Relaxed point defects in Mo7Ti10Al47 (Pmmm)

Each is one defect in a periodic cell, named by the atoms that it adds and removes. Nearby atoms may have rearranged, and its site needn't be the most stable one. Unless it was free, the lattice is the bulk crystal's, which may come from another functional.

One Mo vacancy (Al47Mo6Ti10), relaxed in r2SCAN:
63
Lattice="0 0 8.4035 10.78 0 8.4035 0 10.7887 8.4035" pbc="T T T"
Ti 0 0 4.202
Al 2.681 0 4.202
Ti 5.39 0 4.202
Al 0 2.682 4.202
Ti 0 5.394 4.202
Al 1.334 1.343 6.336
Al 4.036 1.355 6.298
Al 1.346 4.046 6.296
Ti 2.727 0 8.403
Al 5.39 0 8.403
Ti 8.053 0 8.403
Ti 0 2.741 8.403
Al 2.67 2.689 8.403
Ti 5.39 2.685 8.403
Al 0 5.394 8.403
Mo 2.704 5.394 8.403
Al 5.39 5.394 8.403
Ti 0 8.048 8.403
Al 2.67 8.1 8.403
Al 1.334 1.343 10.471
Al 9.446 1.343 10.471
Al 4.036 1.355 10.509
Al 6.744 1.355 10.509
Al 1.346 4.046 10.511
Al 4.044 4.047 10.509
Al 6.736 4.047 10.509
Al 9.434 4.046 10.511
Al 1.346 6.743 10.511
Al 4.044 6.742 10.509
Al 6.736 6.742 10.509
Al 1.334 9.445 10.471
Al 4.036 9.434 10.509
Al 8.099 0 12.605
Mo 2.7 2.715 12.605
Al 5.39 2.694 12.605
Mo 8.08 2.715 12.605
Al 2.694 5.394 12.605
Ti 5.39 5.394 12.605
Al 8.086 5.394 12.605
Al 0 8.107 12.605
Mo 2.7 8.074 12.605
Al 5.39 8.095 12.605
Mo 8.08 8.074 12.605
Al 9.446 1.343 14.739
Al 6.744 1.355 14.702
Al 4.044 4.047 14.702
Al 6.736 4.047 14.702
Al 9.434 4.046 14.7
Al 1.346 6.743 14.7
Al 4.044 6.742 14.702
Al 6.736 6.742 14.702
Al 9.434 6.743 14.7
Al 1.334 9.445 14.739
Al 4.036 9.434 14.702
Al 6.744 9.434 14.702
Al 9.446 9.445 14.739
Al 8.11 2.689 16.807
Mo 8.076 5.394 16.807
Ti 5.39 8.104 16.807
Al 8.11 8.1 16.807
Al 9.434 6.743 18.914
Al 6.744 9.434 18.912
Al 9.446 9.445 18.875
